Relaxed structures from a DFT study of interstitial H in amorphous InGaZnO4 (cooled at 270 K/ps)

They can include metastable forms and reference structures, such as a clean host or a free molecule. Learned potentials proposed many of the starting structures, and made any amorphous part.

A periodic cell (Ga24HIn24O96Zn24, charge -1), relaxed in r2SCAN:
169
Lattice="12.8965 0 0 0 12.8965 0 0 0 12.8965" pbc="T T T"
O 12.327 7.116 0.012
In 6.282 8.166 0.046
In 0.444 8.929 0.008
In 8.65 0.393 0.109
O 0.595 0.579 0.064
O 0.626 4.656 0.138
O 2.493 9.113 0.11
In 0.006 2.573 0.2
O 6.245 2.43 0.35
Zn 5.472 4.388 0.415
Ga 3.096 7.433 0.615
In 3.412 11.032 0.572
O 6.856 5.816 0.67
O 5.221 10.111 0.847
O 10.505 9.553 0.852
Zn 8.617 9.937 0.865
Ga 0.275 11.957 0.955
O 9.922 6.018 1.13
In 11.915 5.406 1.233
O 8.949 2.024 1.336
O 4.756 7.489 1.32
O 4.416 0.021 1.51
Zn 3.379 1.862 1.49
O 11.582 3.365 1.644
In 6.309 11.714 1.642
O 4.11 3.91 1.655
In 2.163 4.671 1.662
O 7.375 8.759 1.718
O 8.504 11.748 1.661
O 1.509 2.59 1.786
O 1.844 6.726 1.824
O 1.834 11.457 1.778
In 7.097 2.343 2.223
O 11.905 11.715 2.208
O 12.869 9.079 2.366
Ga 10.279 2.51 2.512
Zn 6.574 5.903 2.54
Zn 4.916 9.013 2.615
Ga 11.157 9.928 2.609
O 6.839 0.452 3.018
Zn 10.031 6.78 3.013
Zn 1.44 10.176 3.145
O 11.941 6.115 3.215
Zn 0.592 7.391 3.185
O 10.506 0.883 3.41
O 6.674 3.89 3.443
O 3.125 9.218 3.382
O 8.179 6.434 3.542
Zn 7.947 8.453 3.5
O 9.993 8.658 3.482
O 5.391 11.087 3.547
O 3.518 1.933 3.576
O 5.038 5.936 3.669
In 8.745 12.39 3.74
In 4.732 0.195 3.843
In 4.511 3.896 3.845
O 2.21 4.426 3.797
In 1.329 2.291 3.881
O 9.578 3.406 3.962
Ga 11.855 12.556 3.978
O 0.765 0.165 4.064
O 10.632 11.11 4.162
O 6.009 8.543 4.407
O 8.019 10.451 4.392
O 12.332 2.947 4.649
Zn 11.715 4.823 4.677
In 8.222 4.796 4.894
O 1.349 7.642 5.043
Ga 6.281 10.32 4.982
Ga 5.576 6.861 5.141
Ga 3.012 8.677 5.079
O 0.926 10.41 5.139
O 5.518 1.643 5.253
O 8.541 0.808 5.423
In 10.343 1.947 5.41
O 3.406 12.529 5.438
In 2.326 5.52 5.549
In 9.723 9.754 5.517
Ga 1.586 12.168 5.468
O 10.151 5.529 5.679
O 11.579 0.24 5.85
O 3.84 7.103 5.759
O 11.51 8.541 5.894
Zn 3.723 2.013 5.956
O 1.672 2.227 6.04
O 3.988 4.074 5.964
O 6.88 6.061 6.105
Ga 0.39 8.889 6.139
Ga 7.099 1.708 6.169
O 0.267 5.025 6.176
Ga 0.064 3.155 6.529
O 7.813 3.409 6.518
O 8.908 8.035 6.473
Ga 10.516 7.12 6.585
O 3.367 9.591 6.618
O 6.072 11.087 6.584
Zn 4.163 11.373 6.892
O 11.114 3.008 7.016
O 9.295 11.134 7.029
O 1.345 12.485 7.245
In 11.02 12.083 7.504
Zn 6.799 4.687 7.634
Zn 3.969 7.901 7.557
O 2.446 5.519 7.662
Ga 7.679 7.349 7.682
Zn 7.529 11.793 7.659
O 6.75 0.872 7.774
O 5.91 7.965 7.814
Zn 1.907 1.337 7.929
Ga 3.772 4.18 7.918
O 0.718 8.248 7.875
O 3.792 2.169 8.003
In 10.063 4.542 8.003
In 0.461 6.135 8.027
O 11.269 6.308 8.067
O 8.361 5.7 8.317
O 0.584 2.841 8.428
H 10.439 8.712 8.357
O 5.246 4.98 8.617
O 12.297 10.796 8.553
O 4.195 12.398 8.628
Ga 5.21 1.063 8.733
Ga 1.02 11.572 8.806
O 10.645 0.483 9.09
O 7.812 8.521 9.265
In 11.848 8.824 9.345
O 3.712 7.731 9.428
O 2.301 10.465 9.468
Ga 5.89 8.529 9.595
O 7.906 11.868 9.56
O 0.943 0.308 9.7
O 10.594 3.463 9.691
Zn 2.036 8.546 9.688
O 3.098 4.114 9.831
In 12.071 1.84 9.85
Ga 1.308 3.858 9.88
O 0.429 5.421 9.982
Ga 3.894 11.202 9.997
Ga 9.194 0.081 10.144
O 5.399 10.212 10.203
O 5.505 1.656 10.449
In 4.374 5.957 10.471
O 0.47 8.291 10.723
Ga 8.761 8.624 10.77
Zn 4.122 2.981 10.981
O 10.521 9.153 11.025
O 8.514 1.594 11.074
O 0.895 2.562 11.094
O 5.823 7.416 11.077
Zn 6.908 11.174 11.057
Ga 9.786 3.007 11.262
Zn 6.908 2.924 11.37
O 5.413 4.365 11.419
In 1.985 0.672 11.457
O 3.477 12.041 11.602
Zn 0.873 6.253 11.666
O 9.798 12.189 11.729
O 8.944 7.127 11.828
O 11.22 2.064 11.875
O 8.509 4.117 11.878
O 2.854 6.302 12.047
O 7.726 9.631 11.982
Zn 10.917 10.745 12.098
Zn 5.185 0.829 12.44
O 3.443 1.838 12.381
O 12.808 10.836 12.415
O 6.708 12.488 12.531
Ga 8.521 5.661 12.823
Zn 10.516 7.798 12.761

A periodic cell (Ga24HIn24O96Zn24, charge -1), relaxed in HSE06:
169
Lattice="12.8965 0 0 0 12.8965 0 0 0 12.8965" pbc="T T T"
O 12.336 7.132 -0.001
In 6.29 8.169 0.036
In 8.62 0.376 0.121
O 0.611 0.584 0.092
O 0.616 4.651 0.148
O 2.494 9.117 0.119
In 0.01 2.573 0.223
O 6.25 2.45 0.356
Zn 5.457 4.386 0.408
O 6.853 5.809 0.648
Ga 3.111 7.428 0.571
In 3.408 11.033 0.564
O 10.479 9.571 0.898
Zn 8.591 9.952 0.884
O 5.209 10.136 0.864
Ga 0.287 11.961 0.986
In 11.897 5.414 1.207
O 9.925 6.039 1.192
O 8.942 2.007 1.316
O 4.766 7.495 1.284
O 4.412 0.047 1.522
Zn 3.365 1.874 1.492
O 11.554 3.369 1.631
O 4.075 3.918 1.642
In 2.134 4.67 1.687
O 7.339 8.777 1.717
In 6.28 11.742 1.655
O 8.467 11.756 1.673
O 1.492 2.595 1.816
O 1.895 6.718 1.793
O 1.856 11.466 1.784
In 7.113 2.354 2.224
O 11.924 11.712 2.24
O 12.884 9.092 2.371
Ga 10.268 2.491 2.497
Zn 6.506 5.946 2.502
Zn 4.922 9.007 2.601
Ga 11.171 9.915 2.642
O 6.843 0.477 3.014
O 12.072 6.104 3.147
Zn 0.658 7.405 3.147
Zn 1.462 10.178 3.147
Zn 10.075 6.698 3.233
O 10.491 0.873 3.408
O 6.618 3.888 3.412
O 3.143 9.215 3.394
O 8.099 6.435 3.496
Zn 7.974 8.438 3.471
O 10.009 8.638 3.522
O 3.509 1.945 3.599
O 5.404 11.127 3.565
O 4.996 5.946 3.666
In 8.732 12.39 3.744
In 4.483 3.912 3.825
O 2.204 4.431 3.81
In 4.728 0.211 3.852
In 1.326 2.282 3.903
O 9.465 3.325 3.927
Ga 11.84 12.564 3.997
O 0.748 0.167 4.103
O 10.634 11.108 4.176
O 6.003 8.553 4.399
O 8.034 10.454 4.399
O 12.316 2.931 4.642
Zn 11.847 4.835 4.615
In 8.183 4.79 4.824
O 1.372 7.645 5.042
Ga 6.295 10.322 4.971
Ga 5.586 6.866 5.117
Ga 3.03 8.671 5.087
O 10.188 5.741 5.201
O 0.957 10.402 5.157
O 5.513 1.61 5.264
O 8.534 0.782 5.439
In 10.3 1.96 5.396
O 3.398 12.536 5.445
In 9.725 9.759 5.53
Ga 1.59 12.16 5.486
In 2.354 5.517 5.558
O 3.859 7.101 5.775
O 11.535 0.27 5.868
Zn 3.723 2.025 5.949
O 11.518 8.572 5.924
O 1.646 2.25 6.05
O 3.996 4.07 5.957
O 0.293 5.014 6.146
O 6.891 6.063 6.073
Ga 0.401 8.877 6.131
Ga 7.095 1.704 6.161
Ga 10.527 7.077 6.44
Ga 0.024 3.166 6.528
O 7.787 3.419 6.459
O 8.939 8.026 6.491
O 3.408 9.599 6.607
O 6.098 11.076 6.58
O 11.037 3.114 6.948
Zn 4.196 11.389 6.883
O 9.32 11.112 7.059
O 1.315 12.496 7.255
Zn 4.039 7.944 7.548
In 11.016 12.1 7.514
Zn 6.765 4.704 7.572
O 2.408 5.469 7.655
Ga 7.732 7.355 7.711
Zn 7.543 11.8 7.661
O 6.75 0.892 7.778
O 5.968 7.955 7.844
Zn 1.879 1.355 7.908
Ga 3.751 4.164 7.921
O 11.243 6.168 7.861
O 0.722 8.223 7.864
O 3.777 2.16 7.998
In 0.437 6.131 7.995
In 10.037 4.494 8.146
O 8.359 5.664 8.288
O 0.519 2.817 8.429
H 10.501 8.475 8.455
O 5.232 4.952 8.611
O 12.287 10.809 8.567
O 4.218 12.393 8.637
Ga 5.209 1.069 8.735
Ga 1.018 11.58 8.815
O 10.649 0.478 9.113
O 7.858 8.491 9.303
O 3.717 7.71 9.4
In 11.87 8.873 9.394
O 2.307 10.47 9.444
Zn 2.049 8.544 9.643
Ga 5.936 8.53 9.613
O 7.907 11.884 9.569
O 0.935 0.296 9.734
O 10.612 3.415 9.761
O 3.062 4.097 9.822
In 12.082 1.789 9.913
Ga 1.272 3.853 9.86
O 0.395 5.422 9.948
Ga 3.895 11.198 9.995
Ga 9.193 0.084 10.166
O 5.402 10.207 10.199
O 5.503 1.673 10.444
In 4.375 5.961 10.446
O 0.499 8.316 10.72
Ga 8.802 8.621 10.809
Zn 4.112 2.988 10.97
O 8.513 1.595 11.094
O 0.881 2.565 11.097
O 5.814 7.421 11.081
O 10.535 9.195 11.053
Zn 6.91 11.172 11.06
Ga 9.795 2.972 11.336
Zn 6.91 2.953 11.377
O 5.393 4.376 11.409
In 1.98 0.668 11.477
Zn 0.865 6.247 11.643
O 3.444 12.021 11.598
O 9.785 12.197 11.753
O 11.233 2.027 11.916
O 8.545 4.13 11.903
O 8.979 7.129 11.868
O 2.848 6.33 11.991
O 7.726 9.625 11.985
Zn 10.911 10.761 12.151
Zn 5.195 0.862 12.446
O 3.436 1.833 12.371
O 12.804 10.84 12.455
O 6.692 12.488 12.538
Ga 8.544 5.667 12.871
Zn 10.507 7.805 12.869
In 0.46 8.934 12.878

A periodic cell (Ga24HIn24O96Zn24, charge -1), relaxed in r2SCAN:
169
Lattice="12.8965 0 0 0 12.8965 0 0 0 12.8965" pbc="T T T"
O 12.283 7.09 0.02
In 8.682 0.356 0.105
O 0.562 0.526 0.07
O 0.606 4.628 0.128
In 6.253 8.223 0.087
In 0.46 8.877 0.078
In 12.892 2.533 0.206
O 2.518 9.063 0.171
O 6.231 2.407 0.346
Zn 5.463 4.345 0.439
In 3.421 11.001 0.565
O 6.824 5.77 0.675
Ga 3.097 7.391 0.707
O 10.536 9.538 0.745
Zn 8.645 9.993 0.78
O 5.244 10.065 0.887
Ga 0.27 11.887 0.948
O 9.887 5.986 1.097
In 11.896 5.368 1.238
O 8.949 2.01 1.332
O 4.762 7.489 1.403
O 4.409 12.883 1.407
Zn 3.356 1.823 1.492
O 11.572 3.332 1.64
O 7.629 8.586 1.567
In 6.289 11.728 1.635
O 4.101 3.873 1.677
In 2.153 4.638 1.666
O 8.479 11.738 1.677
O 1.49 2.564 1.776
O 1.821 11.364 1.778
O 1.795 6.691 1.853
In 7.098 2.341 2.205
O 11.874 11.688 2.186
O 12.852 9.046 2.339
Ga 10.263 2.509 2.531
Zn 6.537 5.92 2.546
Ga 11.143 9.922 2.56
Zn 4.761 9.026 2.706
O 6.811 0.466 3.03
Zn 9.971 6.801 2.95
O 11.841 6.076 3.215
Zn 0.532 7.356 3.217
Zn 1.443 10.111 3.202
O 10.465 0.892 3.43
O 6.699 3.887 3.428
Zn 7.898 8.526 3.445
O 3.498 1.88 3.541
O 10.021 8.668 3.473
O 5.331 11.108 3.492
O 8.167 6.446 3.551
O 3.057 9.141 3.634
O 5.001 5.862 3.701
O 2.151 4.385 3.803
In 8.662 12.361 3.808
In 4.768 0.203 3.914
In 1.298 2.291 3.88
In 4.525 3.819 3.895
O 0.72 0.198 4.021
O 9.663 3.495 3.987
Ga 11.815 12.542 3.959
O 10.535 11.143 4.121
O 6.032 8.512 4.258
O 7.923 10.391 4.427
O 12.313 2.947 4.682
Zn 11.649 4.797 4.682
In 8.213 4.82 4.88
Ga 5.559 6.908 5.081
O 1.104 7.413 5.061
Ga 6.117 10.357 5.051
O 0.741 10.506 5.057
O 5.473 1.795 5.229
O 8.516 0.859 5.441
In 10.333 1.942 5.429
Ga 3.274 8.913 5.43
In 2.255 5.599 5.482
In 9.696 9.776 5.495
Ga 1.509 12.205 5.451
O 3.334 12.678 5.503
O 11.567 0.231 5.84
O 3.845 7.148 5.819
O 10.193 5.533 5.874
Zn 3.627 1.958 5.966
O 3.855 4.046 5.97
O 1.6 2.146 6.072
O 6.862 6.097 6.075
O 11.53 8.692 6.092
Ga 0.506 8.865 6.089
O 4.606 9.943 6.123
Ga 7.055 1.755 6.159
O 6.33 11.853 6.196
O 0.213 4.975 6.28
O 7.806 3.461 6.48
Ga 0.027 3.112 6.555
Ga 10.553 7.199 6.599
O 8.938 8.08 6.551
H 2.218 9.265 6.583
Zn 4.47 11.717 6.86
O 11.079 2.996 7.062
O 9.366 11.135 7.05
O 1.19 12.419 7.243
In 11.123 12.035 7.498
Zn 6.758 4.699 7.583
O 2.474 5.576 7.648
Zn 7.652 11.994 7.56
Zn 4.199 6.847 7.736
Ga 7.668 7.34 7.683
O 5.883 7.855 7.833
O 6.781 1.151 7.869
Ga 3.684 4.087 7.91
Zn 1.839 1.252 7.954
O 3.736 2.139 8.033
In 10.029 4.588 7.998
In 0.439 6.098 8.04
O 0.692 8.194 7.959
O 8.31 5.683 8.344
O 11.229 6.683 8.272
O 0.575 2.807 8.458
O 5.132 5.086 8.478
O 12.259 10.656 8.624
O 4.265 12.443 8.655
Ga 5.228 1.139 8.786
Ga 0.989 11.478 8.817
O 10.687 0.444 9.083
O 7.771 8.518 9.239
In 11.973 8.632 9.342
O 2.362 10.397 9.319
O 3.768 7.639 9.468
O 7.883 11.946 9.484
Zn 2.095 8.486 9.622
Ga 5.821 8.487 9.582
O 0.951 0.226 9.696
O 10.592 3.52 9.688
In 12.043 1.846 9.842
O 3.086 4.106 9.836
Ga 1.297 3.817 9.917
O 0.416 5.382 9.985
Ga 3.899 11.178 9.952
Ga 9.218 0.066 10.131
O 5.398 10.193 10.176
O 5.491 1.671 10.512
In 4.353 5.959 10.645
Ga 8.737 8.582 10.73
O 10.503 9.173 10.678
O 0.593 8.195 10.789
Zn 4.077 2.97 11.03
Zn 6.932 11.175 10.98
O 8.547 1.572 11.08
O 0.885 2.502 11.099
O 5.841 7.425 11.129
Ga 9.775 3.025 11.25
Zn 6.913 2.881 11.383
O 5.397 4.341 11.422
In 1.958 0.607 11.469
O 3.42 11.957 11.565
Zn 0.861 6.239 11.683
O 9.802 12.121 11.703
O 9.013 7.093 11.763
O 11.207 2.072 11.856
O 8.472 4.113 11.852
O 7.762 9.653 11.917
Zn 10.969 10.66 11.925
O 2.853 6.221 12.165
O 3.404 1.795 12.38
O 12.831 10.771 12.383
Zn 5.18 0.799 12.46
O 6.731 12.461 12.503
Ga 8.467 5.67 12.788
Zn 10.45 7.725 12.885

A periodic cell (Ga24HIn24O96Zn24, charge -1), relaxed in HSE06:
169
Lattice="12.8965 0 0 0 12.8965 0 0 0 12.8965" pbc="T T T"
O 12.309 7.092 0.013
In 0.474 8.882 0.037
In 8.638 0.353 0.117
O 0.532 0.532 0.061
In 6.237 8.271 0.074
In 12.892 2.537 0.194
O 0.613 4.614 0.153
O 2.513 9.064 0.193
O 6.221 2.417 0.36
Zn 5.445 4.351 0.445
In 3.42 11.006 0.555
O 6.845 5.717 0.689
Ga 3.086 7.378 0.688
O 10.512 9.536 0.754
Zn 8.621 9.984 0.825
O 5.234 10.082 0.93
Ga 0.281 11.89 0.949
O 9.903 5.99 1.064
In 11.89 5.356 1.218
O 8.925 1.992 1.345
O 4.76 7.487 1.347
O 4.397 12.889 1.352
Zn 3.359 1.803 1.51
O 11.551 3.321 1.605
O 7.603 8.553 1.568
O 4.077 3.868 1.68
In 2.134 4.612 1.697
O 8.427 11.741 1.696
In 6.244 11.773 1.659
O 1.489 2.542 1.807
O 1.819 6.659 1.849
O 1.832 11.371 1.766
In 7.086 2.357 2.21
O 11.903 11.665 2.196
O 12.861 9.034 2.322
Ga 10.258 2.499 2.512
Zn 6.568 5.943 2.541
Ga 11.156 9.904 2.547
Zn 4.767 8.984 2.691
Zn 9.983 6.8 2.923
O 6.811 0.499 3.046
O 11.841 6.05 3.194
Zn 0.533 7.339 3.19
Zn 1.459 10.098 3.182
O 10.489 0.878 3.402
Zn 7.906 8.521 3.447
O 6.683 3.865 3.466
O 8.196 6.428 3.55
O 10.02 8.662 3.453
O 5.35 11.172 3.534
O 3.561 1.89 3.59
O 4.995 5.884 3.643
O 3.084 9.151 3.631
O 2.16 4.38 3.828
In 8.659 12.343 3.81
In 1.317 2.277 3.902
In 4.499 3.868 3.883
Ga 11.83 12.509 3.949
O 0.732 0.195 4.039
In 4.842 0.24 4.037
O 9.658 3.473 3.98
O 10.522 11.13 4.093
O 6.034 8.507 4.247
O 7.935 10.379 4.447
O 12.334 2.959 4.67
Zn 11.647 4.808 4.699
In 8.203 4.794 4.854
Ga 5.549 6.894 5.049
O 1.117 7.398 5.034
Ga 6.13 10.356 5.056
O 0.766 10.488 5.05
O 5.531 1.794 5.342
O 8.544 0.861 5.43
In 10.385 1.889 5.365
Ga 3.296 8.916 5.423
In 2.232 5.605 5.504
In 9.729 9.75 5.479
Ga 1.527 12.187 5.452
O 3.346 12.68 5.54
O 11.563 0.168 5.817
O 3.855 7.142 5.813
O 10.19 5.504 5.935
Zn 3.647 2.002 5.982
O 3.861 4.073 5.973
O 6.821 6.004 5.992
O 11.531 8.64 6.037
O 1.605 2.177 6.083
Ga 0.505 8.837 6.068
O 4.636 9.928 6.128
Ga 7.127 1.746 6.233
O 6.359 11.833 6.234
O 0.18 4.989 6.307
Ga 0.022 3.125 6.553
O 7.934 3.475 6.582
O 8.941 8.069 6.557
H 2.241 9.264 6.566
Ga 10.549 7.178 6.666
Zn 4.49 11.7 6.879
O 11.081 2.9 7.016
O 9.406 11.093 7.044
O 1.173 12.426 7.229
In 11.127 12.032 7.505
Zn 6.717 4.793 7.567
O 2.435 5.575 7.648
Zn 7.686 11.915 7.591
Zn 4.21 6.847 7.723
In 9.754 4.316 7.823
Ga 7.728 7.4 7.771
O 6.823 1.171 7.934
Ga 3.653 4.1 7.919
O 5.93 7.818 7.85
O 0.737 8.207 7.928
Zn 1.829 1.256 7.951
O 3.739 2.153 8.042
In 0.392 6.123 8.06
O 8.301 5.708 8.335
O 11.27 6.872 8.338
O 0.545 2.812 8.455
O 5.096 5.095 8.489
O 12.271 10.668 8.622
O 4.303 12.45 8.668
Ga 5.237 1.157 8.792
Ga 1 11.49 8.803
O 10.706 0.42 9.102
O 7.771 8.571 9.278
In 11.981 8.666 9.341
O 2.381 10.415 9.282
O 3.791 7.654 9.45
O 7.932 11.918 9.507
O 10.45 3.45 9.569
Zn 2.099 8.503 9.552
Ga 5.797 8.49 9.586
O 0.994 0.232 9.678
In 12.007 1.89 9.808
O 3.061 4.11 9.832
Ga 1.281 3.815 9.91
O 0.391 5.369 9.982
Ga 3.895 11.194 9.954
Ga 9.237 0.068 10.161
O 5.388 10.198 10.18
O 5.477 1.694 10.519
In 4.345 5.978 10.642
O 10.514 9.191 10.708
O 0.608 8.218 10.762
Ga 8.749 8.618 10.76
Zn 4.053 2.984 11.036
Zn 6.926 11.18 10.985
O 8.535 1.563 11.098
O 0.868 2.499 11.084
O 5.829 7.442 11.138
Ga 9.733 3.037 11.197
Zn 6.89 2.901 11.396
O 5.359 4.362 11.431
In 1.936 0.611 11.469
O 3.376 11.943 11.561
Zn 0.855 6.242 11.663
O 9.819 12.163 11.747
O 11.217 2.18 11.795
O 8.457 4.132 11.819
O 9.003 7.112 11.764
O 7.754 9.669 11.943
Zn 10.955 10.674 11.955
O 2.836 6.253 12.121
O 3.371 1.8 12.371
O 12.823 10.771 12.399
Zn 5.163 0.816 12.456
O 6.713 12.463 12.512
Ga 8.466 5.678 12.771
Zn 10.475 7.728 12.851

A periodic cell (Ga24HIn24O96Zn24, charge -1), relaxed in r2SCAN:
169
Lattice="12.8965 0 0 0 12.8965 0 0 0 12.8965" pbc="T T T"
In 8.656 0.361 0.057
O 12.27 7.113 0.068
In 6.352 8.166 0.073
In 0.018 2.57 0.181
O 0.639 4.672 0.151
In 0.506 8.869 0.179
O 6.245 2.439 0.388
Zn 5.478 4.384 0.438
In 3.533 11.027 0.481
Ga 3.185 7.406 0.554
O 6.849 5.814 0.709
O 10.521 9.549 0.79
Zn 8.635 9.997 0.801
Ga 0.255 11.914 0.804
O 5.282 10.067 0.956
O 8.968 2.014 1.248
In 11.897 5.393 1.244
O 9.889 5.993 1.168
O 4.799 7.486 1.344
O 4.425 0.029 1.505
Zn 3.379 1.923 1.496
O 1.845 11.346 1.522
O 11.587 3.363 1.629
O 8.489 11.758 1.641
O 4.081 3.99 1.672
In 2.136 4.723 1.69
O 1.826 6.823 1.713
O 7.576 8.664 1.656
In 6.305 11.755 1.675
O 1.496 2.624 1.773
In 7.188 2.417 2.243
O 11.985 11.702 2.156
O 12.895 9.095 2.329
Ga 10.264 2.51 2.463
Zn 6.479 6.015 2.577
Ga 11.162 9.96 2.554
Zn 4.789 8.961 2.709
O 6.864 0.512 3.01
Zn 10.012 6.796 3.031
Zn 1.504 10.277 3.028
O 11.948 6.134 3.214
Zn 0.629 7.42 3.18
O 10.504 0.896 3.351
O 6.607 3.98 3.39
O 3.028 9.106 3.436
O 8.159 6.491 3.545
Zn 7.934 8.49 3.511
O 3.491 2 3.554
O 10.131 8.664 3.569
O 5.346 11.185 3.594
O 4.947 6.006 3.74
In 8.736 12.411 3.717
In 4.768 0.309 3.845
O 2.112 4.522 3.819
In 1.285 2.365 3.868
O 9.365 3.291 3.868
In 4.477 3.951 3.878
Ga 11.862 12.596 3.902
O 0.773 0.253 3.988
O 10.55 11.181 4.01
O 5.967 8.587 4.391
O 8.003 10.429 4.364
O 12.259 2.97 4.618
Zn 11.72 4.857 4.679
In 8.122 4.806 4.84
O 1.276 10.562 4.924
Ga 6.259 10.354 4.976
O 1.111 7.726 5.102
O 5.525 1.81 5.203
Ga 5.384 6.983 5.224
Ga 2.608 8.999 5.22
O 8.508 0.789 5.431
In 10.312 1.921 5.371
Ga 1.643 12.318 5.416
In 9.758 9.824 5.489
O 3.448 12.772 5.524
In 2.261 5.612 5.614
H 12.749 10.388 5.554
O 10.049 5.368 5.657
O 11.563 0.21 5.77
O 3.639 7.276 5.832
Zn 3.688 2.023 5.971
O 1.591 2.187 6.044
O 3.885 4.117 5.976
O 6.79 6.145 6.057
O 11.977 10.025 6.106
Ga 7.089 1.752 6.152
O 0.192 5.002 6.199
Ga 12.532 8.203 6.186
Ga 12.893 3.124 6.525
O 7.786 3.458 6.516
Ga 10.533 6.962 6.483
O 9.024 8.072 6.499
O 6.123 11.169 6.561
O 3.355 9.771 6.703
Zn 4.229 11.491 6.874
O 11.059 2.947 7.007
O 9.387 11.148 7.048
O 1.191 12.419 7.205
In 11.25 11.937 7.439
Zn 6.7 4.753 7.568
Ga 7.657 7.381 7.6
Zn 3.883 8.113 7.616
Zn 7.622 11.846 7.607
O 6.723 0.918 7.746
O 2.3 5.466 7.734
O 5.885 8.035 7.753
Zn 1.859 1.296 7.938
Ga 3.679 4.19 7.934
O 0.391 8.06 7.924
O 3.754 2.192 8.002
In 9.882 4.453 7.956
In 0.264 5.967 8.14
O 11.059 6.218 8.149
O 8.248 5.716 8.277
O 0.541 2.85 8.436
O 5.17 5.004 8.59
O 4.197 12.454 8.618
Ga 5.205 1.125 8.728
Ga 1.146 11.511 8.827
O 12.351 10.819 8.891
O 10.749 0.401 9.034
O 7.815 8.5 9.214
O 3.847 7.811 9.506
In 12.238 8.849 9.54
O 7.932 11.91 9.518
O 1.144 0.301 9.637
O 10.481 3.394 9.637
Ga 5.887 8.518 9.577
O 2.385 10.411 9.599
In 12.034 1.861 9.809
Ga 1.313 3.829 9.904
O 3.091 4.11 9.871
Ga 3.98 11.252 9.973
Ga 9.283 0.052 10.089
O 0.318 5.315 10.093
O 5.445 10.217 10.22
In 4.467 5.947 10.447
O 5.51 1.678 10.454
Zn 2.51 8.65 10.574
Ga 8.782 8.532 10.706
O 10.565 9.093 10.726
O 0.698 8.165 10.945
Zn 4.139 3.003 11.009
Zn 6.985 11.173 11.016
O 8.542 1.546 11.057
O 0.889 2.519 11.086
O 5.907 7.422 11.103
Ga 9.766 2.993 11.261
In 2.043 0.693 11.445
Zn 6.917 2.896 11.396
O 5.454 4.365 11.431
O 3.604 12.11 11.583
Zn 0.88 6.216 11.703
O 9.832 12.134 11.694
O 8.989 7.098 11.832
O 11.232 2.09 11.85
O 8.496 4.104 11.892
O 7.819 9.621 11.917
Zn 10.931 10.641 11.933
O 2.923 6.309 11.985
O 12.805 10.706 12.336
O 3.457 1.872 12.411
Zn 5.197 0.831 12.457
O 6.705 12.457 12.522
O 2.634 9.074 12.719
Ga 8.497 5.644 12.844
O 0.59 0.564 12.889
Zn 10.459 7.743 12.893
